Relaxed structures from a DFT study of Mg on Ga's site at the Ga core of the perfect 60° dislocation in GaAs (F-43m)

They can include metastable forms and reference structures, such as a clean host or a free molecule. Learned potentials proposed many of the starting structures, and made any amorphous part.

The defect in the dipole's cell (As288Ga287Mg, charge -1), relaxed in r2SCAN:
576
Lattice="18.9511 -19.7375 -0.8986 22.6495 19.7375 0.508 0 0 16.0337" pbc="T T T"
As 23.014 -3.71 0.007
Ga 18.335 -2.88 -0.005
Ga 25.319 -2.867 0.007
Ga 23.18 -6.173 0.138
As 16.1 -3.754 0.085
As 20.644 -16.859 0.214
Ga 23.023 -16.025 0.209
As 23.189 -13.558 0.237
As 25.607 -10.275 0.229
Ga 20.926 -9.454 0.223
As 20.873 -6.993 0.162
As 27.958 -6.921 0.203
Ga 16.267 -6.195 0.224
As 30.338 -3.434 0.176
Ga 16.1 -16.046 0.277
As 16.273 -13.586 0.333
Ga 25.553 -12.765 0.251
Ga 18.575 -12.745 0.269
As 18.623 -10.287 0.269
Ga 27.953 -9.437 0.267
Ga 30.299 -5.983 0.266
Ga 14.065 -9.482 0.39
As 14.011 -7.058 0.392
Ga 11.646 -3.017 0.419
As 11.14 -0.641 0.386
As 11.782 -10.292 0.515
Ga 32.898 -2.744 0.458
Ga 9.475 -6.367 0.625
As 7.162 -7.046 0.729
As 9.472 -3.985 0.747
As 33.445 -0.356 0.681
As 40.43 -0.436 0.666
Ga 35.849 0.425 0.689
Ga 5.169 -2.855 0.879
As 36.438 2.861 0.859
Ga 32.133 3.942 1.049
Ga 34.435 7.035 0.97
As 5.709 -0.438 1.076
Ga 8.134 0.332 1.069
Ga 1.198 0.442 1.05
As 8.822 2.745 1.139
As 29.916 3.023 1.145
As 32.123 6.342 1.062
As 11.316 6.003 1.248
Ga 27.566 7.078 1.246
Ga 29.815 10.284 1.17
Ga 11.357 3.452 1.263
Ga 13.652 6.926 1.324
As 13.658 9.446 1.273
As 27.522 9.499 1.262
Ga 16.005 10.271 1.348
Ga 25.332 13.59 1.344
Ga 25.451 3.738 1.417
As 18.407 6.15 1.406
As 25.317 6.186 1.354
Ga 20.714 6.981 1.403
As 20.671 9.442 1.377
Ga 22.976 10.281 1.353
As 23.028 12.738 1.383
As 16.065 12.756 1.353
Ga 18.425 13.557 1.397
As 25.503 16.042 1.423
As 14.445 -0.543 1.542
As 16.253 2.835 1.459
As 23.211 2.861 1.502
Ga 18.557 3.684 1.488
As 18.624 16.02 1.458
Ga 20.996 16.864 1.467
As 21.357 -0.441 1.742
As 28.197 -0.367 1.726
Ga 16.674 0.386 1.664
Ga 23.612 0.42 1.719
As 19.52 -3.714 2.022
Ga 21.795 -2.881 1.981
As 26.599 -3.665 2.055
Ga 14.933 -2.929 2.072
Ga 28.938 -2.756 2.1
Ga 19.53 -16.025 2.225
Ga 22.037 -12.736 2.242
As 22.091 -10.27 2.229
Ga 24.421 -9.455 2.223
As 17.424 -7.007 2.229
As 24.386 -6.982 2.159
Ga 19.701 -6.168 2.158
Ga 26.712 -6.139 2.183
As 17.195 -16.884 2.264
As 19.708 -13.566 2.265
As 29.12 -10.315 2.291
Ga 17.49 -9.451 2.278
As 31.478 -6.881 2.302
Ga 30.182 0.843 2.297
Ga 15.195 -12.709 2.351
As 15.208 -10.279 2.38
Ga 12.87 -6.264 2.415
As 12.751 -3.851 2.401
Ga 10.638 -9.521 2.543
Ga 33.859 -6.116 2.453
As 34.021 -3.636 2.493
As 10.614 -7.122 2.601
Ga 36.452 -2.858 2.568
As 36.964 -0.427 2.676
Ga 39.342 0.419 2.673
Ga 6.074 -6.205 2.758
Ga 8.461 -3.093 2.794
As 6.159 -3.773 2.858
Mg 32.686 0.695 2.889
Ga 35.455 3.834 2.881
As 2.272 -0.413 3.049
As 33.194 3.152 3.028
As 35.562 6.248 2.953
As 9.049 -0.725 3.096
Ga 4.649 0.438 3.078
As 5.204 2.865 3.109
Ga 7.652 3.622 3.138
Ga 28.787 3.887 3.143
Ga 30.999 7.112 3.091
As 30.964 9.516 3.149
As 7.76 6.114 3.161
As 28.721 6.3 3.224
Ga 10.14 6.894 3.232
As 12.668 2.706 3.306
As 24.114 9.456 3.349
Ga 12.489 10.327 3.255
Ga 26.396 10.307 3.282
As 26.426 12.743 3.331
Ga 13.145 0.235 3.424
As 26.61 2.909 3.419
Ga 14.989 3.637 3.42
As 14.879 6.123 3.352
As 21.885 6.159 3.412
Ga 17.209 6.964 3.396
Ga 24.166 7.005 3.361
As 17.182 9.44 3.36
Ga 19.51 10.264 3.381
As 19.571 12.729 3.4
Ga 21.9 13.566 3.397
Ga 24.431 16.891 3.442
As 19.767 2.857 3.518
Ga 22.042 3.702 3.491
As 22.097 16.024 3.463
As 17.897 -0.445 3.716
Ga 20.158 0.41 3.708
Ga 27.014 0.476 3.696
As 24.794 -0.438 3.774
As 23.013 -3.711 4.016
Ga 18.337 -2.878 4.005
Ga 25.319 -2.871 4.014
Ga 23.18 -6.173 4.147
As 16.101 -3.751 4.094
As 20.644 -16.859 4.221
Ga 23.023 -16.025 4.217
As 23.19 -13.557 4.246
As 25.608 -10.273 4.238
Ga 20.927 -9.453 4.232
As 20.874 -6.993 4.171
As 27.962 -6.916 4.21
Ga 16.27 -6.191 4.233
As 30.352 -3.419 4.18
Ga 16.118 -16.039 4.285
As 16.28 -13.581 4.34
Ga 25.554 -12.764 4.26
Ga 18.58 -12.742 4.279
As 18.625 -10.285 4.278
Ga 27.955 -9.434 4.276
Ga 30.305 -5.972 4.273
Ga 14.072 -9.474 4.4
As 14.014 -7.052 4.402
Ga 11.645 -3.017 4.427
As 11.139 -0.642 4.394
As 11.788 -10.277 4.527
Ga 32.93 -2.741 4.521
Ga 9.474 -6.368 4.633
As 7.162 -7.048 4.737
As 40.424 -0.432 4.673
Ga 35.962 0.426 4.731
As 9.471 -3.985 4.755
As 36.465 2.869 4.849
Ga 5.17 -2.854 4.887
As 33.64 -0.399 4.897
Ga 32.151 4.014 5.027
Ga 34.446 7.055 4.977
As 5.71 -0.438 5.084
Ga 8.134 0.332 5.077
Ga 1.194 0.442 5.057
As 8.822 2.745 5.147
As 32.127 6.397 5.093
As 29.907 3.156 5.165
Ga 27.57 7.067 5.247
Ga 29.815 10.281 5.176
Ga 11.357 3.452 5.271
As 11.316 6.004 5.256
Ga 13.652 6.926 5.332
As 13.658 9.446 5.28
As 27.525 9.491 5.267
Ga 25.456 3.738 5.412
As 18.407 6.15 5.414
As 25.318 6.185 5.36
Ga 20.714 6.981 5.41
As 20.671 9.442 5.385
Ga 16.005 10.271 5.355
Ga 22.976 10.28 5.361
As 23.028 12.738 5.391
As 16.064 12.756 5.364
Ga 18.423 13.56 5.407
Ga 25.332 13.591 5.351
As 25.503 16.043 5.431
As 16.253 2.835 5.468
As 23.215 2.861 5.509
Ga 18.556 3.685 5.497
As 18.622 16.024 5.467
Ga 20.994 16.868 5.477
As 14.445 -0.542 5.551
As 28.285 -0.346 5.743
Ga 16.674 0.387 5.673
Ga 23.613 0.42 5.738
As 21.358 -0.441 5.756
Ga 30.324 0.892 5.903
As 19.52 -3.717 6.031
Ga 21.795 -2.882 5.99
As 26.608 -3.651 6.062
Ga 14.933 -2.927 6.081
Ga 28.954 -2.755 6.103
Ga 19.538 -16.022 6.237
As 22.095 -10.267 6.238
Ga 24.425 -9.45 6.232
As 17.421 -7.014 6.237
As 24.392 -6.975 6.167
Ga 19.699 -6.171 6.167
Ga 26.719 -6.13 6.188
As 17.207 -16.88 6.275
As 19.713 -13.563 6.275
Ga 22.041 -12.733 6.252
As 29.119 -10.318 6.299
Ga 17.483 -9.461 6.287
As 31.477 -6.888 6.31
Ga 15.179 -12.732 6.357
As 15.2 -10.295 6.387
Ga 12.871 -6.261 6.425
As 12.75 -3.848 6.411
Ga 33.861 -6.144 6.478
As 34.03 -3.676 6.529
Ga 10.64 -9.514 6.554
As 10.614 -7.116 6.612
Ga 36.456 -2.861 6.583
As 37.02 -0.434 6.722
Ga 39.38 0.42 6.708
Ga 6.074 -6.206 6.766
Ga 8.461 -3.093 6.802
Ga 32.581 0.707 6.78
As 6.159 -3.774 6.866
Ga 35.455 3.781 6.872
As 33.163 3.079 6.994
As 35.538 6.208 6.957
As 9.048 -0.726 7.104
As 2.272 -0.413 7.055
Ga 4.649 0.438 7.085
As 5.205 2.866 7.117
Ga 7.652 3.621 7.146
Ga 30.992 7.136 7.115
Ga 28.767 3.911 7.185
As 7.76 6.113 7.17
As 28.716 6.321 7.245
Ga 10.139 6.892 7.24
As 30.962 9.535 7.167
As 12.667 2.707 7.314
Ga 12.487 10.322 7.263
Ga 26.397 10.305 7.287
As 26.426 12.742 7.338
Ga 13.145 0.236 7.432
As 26.602 2.919 7.429
Ga 14.988 3.637 7.428
As 14.879 6.123 7.36
As 21.885 6.159 7.419
Ga 17.209 6.964 7.404
Ga 24.166 7.004 7.368
As 17.182 9.439 7.368
As 24.115 9.454 7.357
Ga 19.51 10.263 7.388
As 19.573 12.728 7.406
Ga 21.902 13.565 7.404
As 19.768 2.857 7.525
Ga 22.043 3.702 7.497
As 22.099 16.024 7.469
Ga 24.433 16.892 7.45
As 17.896 -0.446 7.726
Ga 20.156 0.409 7.717
Ga 27.067 0.503 7.703
As 24.838 -0.426 7.776
As 23.019 -3.705 8.024
Ga 18.336 -2.88 8.013
Ga 25.326 -2.864 8.022
As 16.1 -3.754 8.102
As 20.65 -16.858 8.232
Ga 23.027 -16.024 8.227
As 25.609 -10.272 8.246
Ga 20.928 -9.452 8.24
As 20.876 -6.99 8.179
As 27.961 -6.916 8.218
Ga 16.268 -6.195 8.242
Ga 23.183 -6.169 8.155
As 30.341 -3.429 8.19
Ga 16.119 -16.038 8.29
As 16.275 -13.582 8.348
As 23.192 -13.557 8.255
Ga 25.555 -12.763 8.269
Ga 18.578 -12.742 8.286
As 18.624 -10.285 8.286
Ga 27.955 -9.435 8.284
Ga 30.304 -5.984 8.281
Ga 14.069 -9.481 8.407
As 14.012 -7.058 8.41
Ga 11.645 -3.015 8.436
As 11.138 -0.64 8.402
As 11.785 -10.288 8.533
Ga 32.887 -2.731 8.505
Ga 9.474 -6.365 8.643
As 7.16 -7.041 8.749
As 40.454 -0.441 8.696
Ga 35.907 0.444 8.709
As 9.471 -3.983 8.765
As 33.487 -0.305 8.771
Ga 5.17 -2.854 8.895
As 36.457 2.869 8.861
Ga 32.144 3.967 9.03
Ga 34.444 7.042 8.982
As 5.709 -0.437 9.092
Ga 8.134 0.332 9.085
Ga 1.214 0.442 9.074
As 32.131 6.359 9.086
As 8.822 2.745 9.155
As 29.903 3.121 9.174
Ga 29.812 10.29 9.192
Ga 11.357 3.451 9.28
As 11.315 6.003 9.265
Ga 13.652 6.924 9.341
Ga 27.561 7.083 9.262
As 13.658 9.444 9.289
As 27.52 9.503 9.28
Ga 25.45 3.74 9.428
As 18.407 6.148 9.421
As 25.315 6.188 9.371
Ga 20.714 6.98 9.418
As 20.672 9.442 9.392
Ga 16.008 10.258 9.369
Ga 22.976 10.28 9.368
As 16.074 12.739 9.379
As 23.029 12.737 9.398
Ga 18.429 13.553 9.417
Ga 25.332 13.589 9.359
As 25.504 16.042 9.439
As 16.252 2.834 9.475
As 23.212 2.861 9.517
Ga 18.556 3.684 9.504
As 18.63 16.016 9.477
Ga 21.003 16.862 9.487
As 14.442 -0.544 9.558
Ga 16.671 0.385 9.68
Ga 23.627 0.421 9.736
As 21.367 -0.44 9.758
As 28.28 -0.353 9.773
As 19.521 -3.716 10.039
Ga 21.797 -2.88 9.998
As 26.608 -3.652 10.072
Ga 14.932 -2.929 10.088
Ga 28.957 -2.765 10.124
Ga 30.271 0.913 10.09
Ga 19.535 -16.023 10.243
As 22.094 -10.267 10.246
Ga 24.424 -9.451 10.24
As 17.421 -7.014 10.246
As 24.391 -6.975 10.175
Ga 19.699 -6.171 10.175
Ga 26.719 -6.132 10.198
As 17.2 -16.883 10.281
As 19.71 -13.564 10.283
Ga 22.039 -12.733 10.259
As 29.12 -10.316 10.308
Ga 17.483 -9.461 10.295
As 31.479 -6.885 10.318
Ga 15.179 -12.732 10.368
As 15.199 -10.296 10.396
Ga 12.87 -6.265 10.432
As 12.75 -3.851 10.418
Ga 33.86 -6.126 10.467
As 34.022 -3.643 10.513
Ga 10.639 -9.521 10.561
As 10.613 -7.122 10.619
Ga 36.458 -2.862 10.585
As 36.977 -0.431 10.7
Ga 39.357 0.419 10.695
Ga 6.072 -6.201 10.777
Ga 8.46 -3.091 10.811
Ga 32.574 0.73 10.812
As 6.157 -3.77 10.876
Ga 35.458 3.785 10.888
As 33.166 3.089 11.012
As 35.538 6.21 10.967
As 9.048 -0.725 11.113
As 2.281 -0.415 11.072
Ga 4.655 0.438 11.098
As 5.207 2.866 11.127
Ga 30.998 7.114 11.114
Ga 7.654 3.622 11.155
Ga 28.764 3.912 11.194
As 7.761 6.114 11.178
As 28.715 6.319 11.249
Ga 10.14 6.893 11.248
As 30.964 9.518 11.169
As 12.667 2.705 11.322
Ga 12.49 10.322 11.271
Ga 26.393 10.309 11.301
As 26.425 12.745 11.349
Ga 13.145 0.235 11.441
As 26.6 2.916 11.439
Ga 14.988 3.636 11.437
As 14.879 6.121 11.369
As 21.883 6.158 11.428
Ga 17.211 6.957 11.414
Ga 24.163 7.006 11.378
As 17.186 9.43 11.379
As 24.113 9.456 11.366
Ga 19.513 10.259 11.398
As 19.577 12.725 11.417
Ga 21.905 13.562 11.414
As 19.766 2.857 11.533
Ga 22.041 3.702 11.507
As 22.103 16.02 11.481
Ga 24.436 16.89 11.46
As 17.895 -0.446 11.73
Ga 20.155 0.409 11.719
Ga 27.048 0.497 11.728
As 24.824 -0.431 11.786
As 23.017 -3.707 12.032
Ga 18.336 -2.88 12.02
Ga 25.324 -2.867 12.032
As 16.1 -3.755 12.11
As 20.644 -16.859 12.24
Ga 23.023 -16.025 12.235
Ga 20.927 -9.453 12.248
As 20.875 -6.992 12.188
As 27.96 -6.917 12.228
Ga 16.267 -6.195 12.25
Ga 23.182 -6.17 12.164
As 30.342 -3.431 12.204
Ga 16.118 -16.04 12.3
As 23.19 -13.558 12.263
Ga 25.554 -12.764 12.277
Ga 18.576 -12.743 12.295
As 18.623 -10.286 12.295
As 25.608 -10.273 12.255
Ga 27.955 -9.436 12.293
Ga 30.304 -5.986 12.292
As 16.274 -13.583 12.358
Ga 14.067 -9.482 12.416
As 14.011 -7.058 12.418
Ga 11.644 -3.017 12.443
As 11.138 -0.642 12.41
As 11.784 -10.289 12.542
Ga 32.891 -2.743 12.511
Ga 9.474 -6.368 12.65
As 40.427 -0.435 12.694
As 33.519 -0.326 12.744
Ga 35.923 0.438 12.719
As 7.16 -7.046 12.754
As 9.47 -3.985 12.772
Ga 5.17 -2.853 12.906
As 36.458 2.866 12.872
Ga 34.442 7.041 12.995
As 5.713 -0.438 13.104
Ga 8.137 0.332 13.096
Ga 1.197 0.442 13.077
Ga 32.135 3.967 13.055
As 32.129 6.359 13.097
As 8.823 2.745 13.165
As 29.891 3.128 13.187
Ga 29.814 10.283 13.194
Ga 11.358 3.452 13.289
As 11.316 6.003 13.273
Ga 13.652 6.924 13.349
Ga 27.564 7.074 13.274
As 13.659 9.444 13.297
As 27.522 9.496 13.288
Ga 25.45 3.742 13.44
As 18.408 6.147 13.432
As 25.314 6.188 13.378
Ga 20.714 6.979 13.428
As 20.672 9.44 13.403
Ga 16.007 10.263 13.369
Ga 22.976 10.279 13.379
As 16.07 12.746 13.372
As 23.03 12.736 13.409
Ga 18.428 13.555 13.422
Ga 25.332 13.59 13.37
As 25.505 16.042 13.45
As 16.252 2.834 13.484
As 23.211 2.861 13.525
Ga 18.556 3.683 13.514
As 18.626 16.02 13.484
Ga 20.998 16.864 13.493
As 14.444 -0.544 13.566
Ga 16.673 0.385 13.688
Ga 23.607 0.42 13.742
As 21.353 -0.443 13.763
As 28.271 -0.353 13.787
As 19.518 -3.718 14.047
Ga 21.794 -2.882 14.006
As 26.605 -3.653 14.081
Ga 14.932 -2.929 14.096
Ga 28.952 -2.764 14.137
Ga 30.272 0.909 14.075
Ga 24.423 -9.452 14.249
As 24.39 -6.976 14.184
Ga 19.697 -6.172 14.184
Ga 26.717 -6.133 14.208
As 17.194 -16.883 14.293
Ga 19.53 -16.024 14.253
As 19.709 -13.565 14.291
Ga 22.038 -12.734 14.268
As 22.093 -10.268 14.254
As 29.119 -10.318 14.316
Ga 17.481 -9.462 14.304
As 17.42 -7.015 14.254
As 31.476 -6.888 14.328
Ga 15.176 -12.734 14.378
As 15.198 -10.297 14.404
Ga 12.87 -6.263 14.44
As 12.75 -3.85 14.426
Ga 33.86 -6.139 14.468
As 34.026 -3.667 14.51
Ga 10.638 -9.519 14.569
As 10.613 -7.12 14.626
Ga 36.453 -2.862 14.593
As 36.968 -0.429 14.721
Ga 39.347 0.419 14.708
Ga 6.074 -6.205 14.783
Ga 8.461 -3.093 14.819
Ga 32.576 0.711 14.772
As 6.159 -3.774 14.884
Ga 35.453 3.78 14.902
As 33.164 3.073 15.024
As 35.536 6.206 14.977
As 9.05 -0.726 15.122
As 2.273 -0.414 15.075
Ga 4.649 0.438 15.104
As 5.205 2.865 15.135
Ga 30.995 7.12 15.124
Ga 7.652 3.621 15.163
Ga 28.777 3.901 15.234
As 7.76 6.113 15.186
As 30.963 9.522 15.176
As 12.668 2.706 15.331
As 28.717 6.312 15.26
Ga 10.139 6.892 15.257
Ga 12.488 10.321 15.28
Ga 26.395 10.307 15.308
Ga 13.146 0.235 15.449
As 26.599 2.921 15.448
Ga 14.989 3.636 15.446
As 14.879 6.122 15.378
As 21.884 6.158 15.437
Ga 17.209 6.964 15.422
Ga 24.165 7.004 15.389
As 17.182 9.44 15.386
As 24.114 9.455 15.376
Ga 19.511 10.262 15.406
As 19.573 12.727 15.424
As 26.426 12.743 15.357
Ga 21.902 13.564 15.422
As 19.767 2.856 15.543
Ga 22.042 3.702 15.516
As 22.099 16.022 15.487
Ga 24.433 16.891 15.468
As 17.895 -0.446 15.74
Ga 20.155 0.409 15.73
Ga 27.016 0.498 15.725
As 24.799 -0.434 15.783
